Relaxed surfaces of ZrPb2O6 (Pbcn)

Miller indices refer to the conventional cell with roughly a = 5.0 Å, b = 17.8 Å, c = 5.4 Å. A slab's termination, or an adsorbate's site, needn't be the most stable one. Unless it was free, the lattice is the bulk crystal's, which may come from another functional.

A (130) slab (48 O, 16 Pb and 8 Zr atoms), relaxed in r2SCAN with the first 36 atoms held:
72
Lattice="5.3817 0 0 0 23.2501 0 0 0 23.8616" pbc="T T F"
O 0.43 2.625 9.225
O 0.373 10.476 9.241
O 2.261 14.25 9.225
O 2.318 22.101 9.241
O 2.298 6.561 9.316
O 0.393 18.186 9.316
Zr 1.345 0.796 9.447
Pb 1.345 4.657 9.435
Zr 1.345 12.421 9.447
Pb 1.345 16.282 9.435
Pb 1.345 8.588 9.482
Pb 1.345 20.213 9.482
O 3.084 3.526 10.03
O 3.064 11.342 9.979
O 4.989 15.151 10.03
O 5.009 22.967 9.979
O 4.952 7.5 10.076
O 3.121 19.125 10.076
O 2.261 0.869 11.287
O 0.393 4.843 11.333
O 0.43 12.494 11.287
O 2.298 16.468 11.333
O 2.318 8.652 11.385
O 0.373 20.277 11.385
Pb 4.036 3.712 11.929
Zr 4.036 7.573 11.917
Pb 4.036 11.406 11.881
Pb 4.036 15.337 11.929
Zr 4.036 19.198 11.917
Pb 4.036 23.031 11.881
O 4.989 1.808 12.048
O 3.084 13.433 12.048
O 3.121 5.744 12.138
O 5.009 9.518 12.122
O 4.952 17.369 12.138
O 3.064 21.143 12.122
O 5.084 9.552 6.738
O 2.988 21.177 6.738
O 0.223 8.385 7.155
O 2.468 20.01 7.155
O 0.124 0.484 7.578
Pb 4.367 2.614 7.573
O 2.567 12.109 7.578
Pb 3.706 14.239 7.573
O 5.26 5.181 7.973
O 2.813 16.806 7.973
Zr 4.013 10.873 8.13
Zr 4.059 22.498 8.13
O 2.921 1.028 8.196
Pb 4.088 6.991 8.161
O 5.151 12.653 8.196
Pb 3.985 18.616 8.161
O 3.043 9.007 8.275
O 5.03 20.632 8.275
O 2.339 10.987 13.089
O 0.352 22.612 13.088
Pb 1.397 1.377 13.203
O 0.23 7.341 13.167
Zr 1.369 9.121 13.233
Pb 1.294 13.003 13.203
O 2.461 18.966 13.168
Zr 1.323 20.746 13.233
O 2.569 3.187 13.39
O 0.122 14.813 13.391
Pb 1.675 5.755 13.79
O 2.814 7.885 13.786
Pb 1.014 17.38 13.791
O 5.258 19.509 13.786
O 5.159 11.609 14.209
O 2.914 23.234 14.209
O 0.298 10.443 14.625
O 2.393 22.067 14.626

A (130) slab with H added as an adsorbate (1 H, 48 O, 16 Pb and 8 Zr atoms, net moment 1 μB), relaxed in r2SCAN with the first 18 atoms held:
73
Lattice="5.3817 0 0 0 23.2501 0 0 0 23.8616" pbc="T T F"
O 5.084 9.552 6.737
O 2.988 21.177 6.737
O 0.223 8.385 7.154
O 2.468 20.01 7.154
O 0.124 0.484 7.577
Pb 4.367 2.614 7.572
O 2.567 12.109 7.577
Pb 3.706 14.239 7.572
O 5.26 5.181 7.972
O 2.813 16.806 7.972
Zr 4.013 10.873 8.129
Zr 4.059 22.498 8.129
O 2.921 1.028 8.195
Pb 4.088 6.991 8.16
O 5.151 12.653 8.195
Pb 3.985 18.616 8.16
O 3.043 9.007 8.274
O 5.03 20.632 8.274
O 0.509 18.175 8.998
O 2.2 6.534 9.056
Zr 1.298 0.793 9.307
O 0.41 2.664 9.306
O 0.382 10.463 9.31
O 2.233 14.305 9.272
O 2.31 22.1 9.291
Zr 1.396 12.405 9.352
Pb 1.321 8.593 9.462
Pb 1.382 20.229 9.455
Pb 1.151 4.729 9.607
Pb 1.457 16.336 9.566
O 3.054 3.723 9.685
O 4.948 15.321 9.666
O 3.101 11.269 9.963
O 4.988 22.93 9.969
O 5.023 7.327 10.086
O 3.07 18.991 10.086
O 2.293 0.972 11.188
O 2.366 8.617 11.288
O 0.567 12.547 11.281
O 0.403 20.32 11.313
Pb 3.846 3.616 11.618
O 0.377 4.627 11.583
Pb 4.068 15.33 11.568
O 2.117 16.18 11.576
Pb 4.181 11.342 11.783
Pb 4 22.985 11.82
O 5.075 9.458 11.946
O 4.936 17.33 11.875
O 3.067 21.129 11.934
Zr 4.105 19.196 12.011
O 3.159 5.631 12.114
Zr 4.056 7.526 12.061
O 3.41 13.365 12.104
O 4.817 1.805 12.275
O 2.399 10.956 13.013
O 0.378 22.588 12.977
Pb 1.36 1.332 13.092
Zr 1.463 9.094 13.093
O 2.423 3.173 13.205
O 0.339 7.303 13.151
O 2.478 18.959 13.154
Zr 1.375 20.736 13.15
Pb 1.551 13.001 13.262
Pb 1.53 5.438 13.62
Pb 1.051 17.244 13.609
O 2.951 7.954 13.712
O 4.592 15.322 13.654
O 5.273 19.489 13.702
H 4.361 14.45 13.996
O 2.939 23.222 14.05
O 4.976 11.343 14.179
O 2.452 22.026 14.485
O 0.238 10.284 14.596

A (130) slab with H added as an adsorbate (1 H, 48 O, 16 Pb and 8 Zr atoms, net moment 3 μB), relaxed in r2SCAN with the first 18 atoms held:
73
Lattice="5.3817 0 0 0 23.2501 0 0 0 23.8616" pbc="T T F"
O 5.084 9.552 6.737
O 2.988 21.177 6.737
O 0.223 8.385 7.154
O 2.468 20.01 7.154
O 0.124 0.484 7.577
Pb 4.367 2.614 7.572
O 2.567 12.109 7.577
Pb 3.706 14.239 7.572
O 5.26 5.181 7.972
O 2.813 16.806 7.972
Zr 4.013 10.873 8.129
Zr 4.059 22.498 8.129
O 2.921 1.028 8.195
Pb 4.088 6.991 8.16
O 5.151 12.653 8.195
Pb 3.985 18.616 8.16
O 3.043 9.007 8.274
O 5.03 20.632 8.274
O 2.179 6.546 8.98
O 0.509 18.177 8.989
O 0.44 2.668 9.299
O 0.367 10.469 9.306
O 2.227 14.298 9.259
Zr 1.324 0.792 9.374
Pb 1.289 8.612 9.385
Zr 1.393 12.412 9.387
Pb 1.358 20.23 9.414
O 2.343 22.09 9.351
Pb 1.237 4.706 9.541
Pb 1.459 16.323 9.549
O 3.117 3.677 9.589
O 4.944 15.353 9.576
O 5.035 22.871 9.949
O 3.066 11.214 9.959
O 5.003 7.369 10.087
O 3.056 19.082 10.079
O 2.271 0.903 11.308
O 2.221 8.553 11.272
O 0.483 12.517 11.308
O 0.271 20.287 11.251
Pb 3.984 3.576 11.506
O 0.479 4.655 11.524
Pb 4.123 15.213 11.514
O 2.246 16.288 11.511
Pb 4.106 11.398 11.807
Pb 4.043 22.998 11.774
O 3.194 5.681 11.874
Zr 3.914 7.593 11.942
O 3.145 13.364 11.944
O 4.874 17.332 11.939
O 5.005 9.452 11.954
O 4.959 1.733 12.066
Zr 3.951 19.129 12.053
O 3.03 21.241 12.25
O 2.391 10.87 13.004
Zr 1.128 20.653 13.021
O 2.754 3.285 13.149
Zr 1.392 9.178 13.098
O 5.377 14.888 13.116
O 2.273 18.927 13.07
O 0.258 22.528 13.154
Pb 1.355 1.389 13.346
Pb 1.426 13.102 13.376
Pb 1.709 5.282 13.467
O 0.036 7.359 13.484
Pb 1.018 16.961 13.515
O 2.797 7.889 13.658
O 5.053 19.545 13.717
O 4.957 11.351 14.211
H 4.867 7.414 14.277
O 0.16 10.245 14.621
O 2.257 21.304 15.31
O 2.927 22.297 15.475

A (130) slab with H added as an adsorbate (1 H, 48 O, 16 Pb and 8 Zr atoms, net moment 0.8 μB), relaxed in r2SCAN with the first 18 atoms held:
73
Lattice="5.3817 0 0 0 23.2501 0 0 0 23.8616" pbc="T T F"
O 5.084 9.552 6.737
O 2.988 21.177 6.737
O 0.223 8.385 7.154
O 2.468 20.01 7.154
O 0.124 0.484 7.577
Pb 4.367 2.614 7.572
O 2.567 12.109 7.577
Pb 3.706 14.239 7.572
O 5.26 5.181 7.972
O 2.813 16.806 7.972
Zr 4.013 10.873 8.129
Zr 4.059 22.498 8.129
O 2.921 1.028 8.195
Pb 4.088 6.991 8.16
O 5.151 12.653 8.195
Pb 3.985 18.616 8.16
O 3.043 9.007 8.274
O 5.03 20.632 8.274
O 2.211 6.532 9.047
O 0.506 18.177 8.993
O 2.211 14.298 9.242
O 0.419 2.644 9.308
O 0.384 10.456 9.308
O 2.325 22.086 9.345
Zr 1.311 0.784 9.355
Zr 1.4 12.399 9.381
Pb 1.348 20.219 9.428
Pb 1.198 4.704 9.52
Pb 1.353 8.614 9.48
Pb 1.459 16.317 9.545
O 3.08 3.698 9.637
O 4.93 15.379 9.576
O 3.083 11.213 9.96
O 4.98 22.933 9.974
O 5.049 7.354 10.084
O 3.047 19.08 10.078
O 0.226 20.281 11.246
O 2.139 0.885 11.331
O 2.42 8.568 11.299
O 0.516 12.513 11.308
O 0.422 4.632 11.475
Pb 4.126 15.224 11.52
O 2.239 16.301 11.509
Pb 3.905 3.674 11.567
Pb 4.153 11.394 11.794
Pb 3.932 23.029 11.773
O 3.17 13.367 11.908
Zr 4.191 7.559 12.039
O 5.133 9.487 11.981
O 4.846 17.338 11.984
Zr 3.905 19.129 12.065
O 3.306 5.701 12.153
O 2.962 21.248 12.241
H 1.455 3.836 12.269
O 4.681 1.836 12.395
O 2.169 3.398 12.841
O 2.483 10.901 13.01
Zr 1.071 20.656 13.019
Zr 1.515 9.149 13.077
O 0.004 14.879 13.116
O 2.205 18.937 13.055
O 0.157 22.543 13.109
O 0.432 7.272 13.212
Pb 1.228 1.314 13.422
Pb 1.481 13.102 13.367
Pb 1.009 16.937 13.528
O 4.984 19.577 13.724
O 3.018 7.954 13.758
Pb 1.994 5.904 13.997
O 5.042 11.325 14.258
O 0.293 10.245 14.624
O 2.096 21.211 15.338
O 2.947 22.047 15.569

A (130) slab with H added as an adsorbate (1 H, 48 O, 16 Pb and 8 Zr atoms, net moment 1 μB), relaxed in r2SCAN with the first 18 atoms held:
73
Lattice="5.3817 0 0 0 23.2501 0 0 0 23.8616" pbc="T T F"
O 5.084 9.552 6.737
O 2.988 21.177 6.737
O 0.223 8.385 7.154
O 2.468 20.01 7.154
O 0.124 0.484 7.577
Pb 4.367 2.614 7.572
O 2.567 12.109 7.577
Pb 3.706 14.239 7.572
O 5.26 5.181 7.972
O 2.813 16.806 7.972
Zr 4.013 10.873 8.129
Zr 4.059 22.498 8.129
O 2.921 1.028 8.195
Pb 4.088 6.991 8.16
O 5.151 12.653 8.195
Pb 3.985 18.616 8.16
O 3.043 9.007 8.274
O 5.03 20.632 8.274
O 2.212 6.532 9.049
O 0.507 18.176 8.988
O 2.213 14.301 9.243
O 0.416 2.643 9.31
O 0.388 10.458 9.304
O 2.327 22.086 9.345
Zr 1.31 0.788 9.354
Zr 1.402 12.397 9.38
Pb 1.351 20.218 9.419
Pb 1.196 4.708 9.523
Pb 1.353 8.614 9.485
Pb 1.459 16.315 9.545
O 3.076 3.693 9.638
O 4.928 15.382 9.577
O 3.086 11.215 9.959
O 4.98 22.933 9.974
O 5.049 7.347 10.084
O 3.046 19.079 10.079
O 0.226 20.275 11.24
O 2.134 0.88 11.332
O 2.416 8.563 11.303
O 0.517 12.52 11.304
O 0.423 4.628 11.479
Pb 4.123 15.217 11.519
O 2.242 16.305 11.509
Pb 3.905 3.675 11.566
Pb 4.157 11.39 11.797
Pb 3.931 23.032 11.771
O 3.166 13.367 11.902
Zr 4.185 7.557 12.038
O 5.138 9.477 11.962
O 4.843 17.339 11.989
O 3.301 5.698 12.149
Zr 3.902 19.125 12.063
O 2.964 21.249 12.237
H 1.461 3.829 12.271
O 4.68 1.834 12.396
O 2.173 3.388 12.842
O 2.476 10.898 13.002
Zr 1.07 20.662 13.002
Zr 1.505 9.151 13.082
O 0.007 14.879 13.11
O 2.21 18.944 13.066
O 0.149 22.538 13.118
O 0.426 7.271 13.216
Pb 1.228 1.311 13.424
Pb 1.478 13.09 13.365
Pb 1.017 16.922 13.52
O 4.983 19.586 13.725
O 3.014 7.95 13.759
Pb 1.991 5.905 13.995
O 5.033 11.356 14.2
O 0.278 10.269 14.584
O 2.224 21.237 15.282
O 3.324 20.923 15.668

A (130) slab with H added as an adsorbate (1 H, 48 O, 16 Pb and 8 Zr atoms, net moment 1 μB), relaxed in r2SCAN with the first 18 atoms held:
73
Lattice="5.3817 0 0 0 23.2501 0 0 0 23.8616" pbc="T T F"
O 5.084 9.552 6.737
O 2.988 21.177 6.737
O 0.223 8.385 7.154
O 2.468 20.01 7.154
O 0.124 0.484 7.577
Pb 4.367 2.614 7.572
O 2.567 12.109 7.577
Pb 3.706 14.239 7.572
O 5.26 5.181 7.972
O 2.813 16.806 7.972
Zr 4.013 10.873 8.129
Zr 4.059 22.498 8.129
O 2.921 1.028 8.195
Pb 4.088 6.991 8.16
O 5.151 12.653 8.195
Pb 3.985 18.616 8.16
O 3.043 9.007 8.274
O 5.03 20.632 8.274
O 0.502 18.155 9.012
O 2.195 6.574 9.096
O 0.447 2.672 9.291
O 0.388 10.467 9.288
Zr 1.394 12.438 9.301
O 2.297 14.283 9.308
O 2.309 22.085 9.302
Zr 1.304 0.763 9.396
Pb 1.377 20.215 9.439
Pb 1.346 8.623 9.496
O 3.114 3.783 9.625
Pb 1.193 4.699 9.569
Pb 1.542 16.369 9.614
O 5.043 15.316 9.658
O 3.064 11.28 9.971
O 4.988 22.877 9.963
O 4.992 7.412 10.101
O 3.05 18.935 10.08
O 0.374 12.621 11.167
O 2.205 0.895 11.311
O 0.374 20.187 11.275
O 2.294 8.654 11.401
O 0.326 4.746 11.513
Pb 3.889 3.56 11.567
Pb 4.224 15.262 11.585
O 2.314 16.24 11.573
Pb 4.037 11.41 11.825
Pb 3.958 22.977 11.825
O 5.011 9.568 11.909
O 3.048 21.057 11.947
Zr 4.042 7.544 11.955
O 4.956 17.245 12.01
Zr 4.043 19.137 12.021
O 4.865 1.747 12.062
O 3.102 5.792 12.091
O 3.232 13.456 12.254
O 2.256 11.038 12.981
O 0.306 22.466 12.986
O 2.563 3.297 13.114
Pb 1.297 13.018 13.057
Zr 1.292 20.691 13.077
O 0.228 7.431 13.214
Zr 1.239 9.198 13.159
O 0.235 14.81 13.228
O 2.436 18.88 13.173
Pb 1.238 1.365 13.411
Pb 1.489 5.26 13.501
Pb 1.056 17.209 13.696
O 5.226 19.439 13.69
O 2.975 8.185 13.877
O 5.068 11.675 14.017
O 3.126 22.92 14.21
O 0.142 10.441 14.445
H 3.61 8.524 14.515
O 2.505 21.83 14.59

A (130) slab (48 O, 16 Pb and 8 Zr atoms), relaxed in r2SCAN with the first 18 atoms held:
72
Lattice="5.3817 0 0 0 23.2501 0 0 0 23.8616" pbc="T T F"
O 5.084 9.552 6.737
O 2.988 21.177 6.737
O 0.223 8.385 7.154
O 2.468 20.01 7.154
O 0.124 0.484 7.577
Pb 4.367 2.614 7.572
O 2.567 12.109 7.577
Pb 3.706 14.239 7.572
O 5.26 5.181 7.972
O 2.813 16.806 7.972
Zr 4.013 10.873 8.129
Zr 4.059 22.498 8.129
O 2.921 1.028 8.195
Pb 4.088 6.991 8.16
O 5.151 12.653 8.195
Pb 3.985 18.616 8.16
O 3.043 9.007 8.274
O 5.03 20.632 8.274
O 2.199 6.538 9.075
O 0.495 18.166 9.07
Zr 1.297 0.786 9.307
O 0.411 2.663 9.303
O 0.384 10.467 9.293
Zr 1.395 12.412 9.308
O 2.282 14.288 9.306
O 2.306 22.092 9.292
Pb 1.311 8.591 9.482
Pb 1.38 20.216 9.48
Pb 1.145 4.726 9.61
Pb 1.543 16.353 9.61
O 3.046 3.724 9.692
O 5.024 15.352 9.681
O 3.089 11.301 9.97
O 4.983 22.928 9.97
O 4.996 7.342 10.094
O 3.078 18.971 10.093
O 2.288 0.966 11.186
O 0.4 12.6 11.184
O 2.307 8.657 11.325
O 0.387 20.28 11.325
Pb 3.828 3.61 11.628
O 0.357 4.625 11.581
Pb 4.242 15.238 11.619
O 2.337 16.26 11.579
Pb 4.092 11.336 11.818
Pb 3.982 22.956 11.819
O 5.02 9.476 11.943
O 3.055 21.098 11.943
O 3.126 5.635 12.12
Zr 3.975 7.548 12.077
O 4.955 17.262 12.096
Zr 4.099 19.168 12.07
O 4.796 1.8 12.281
O 3.274 13.429 12.274
O 2.314 10.971 12.949
O 0.374 22.588 12.954
Pb 1.344 1.325 13.085
Pb 1.346 12.961 13.083
O 2.398 3.175 13.206
O 0.273 7.314 13.151
Zr 1.352 9.107 13.167
O 0.288 14.808 13.2
O 2.428 18.936 13.157
Zr 1.342 20.724 13.167
Pb 1.473 5.43 13.603
Pb 1.202 17.066 13.605
O 2.887 7.976 13.731
O 5.194 19.584 13.728
O 5.152 11.596 14.048
O 2.921 23.215 14.051
O 0.265 10.409 14.493
O 2.428 22.026 14.494
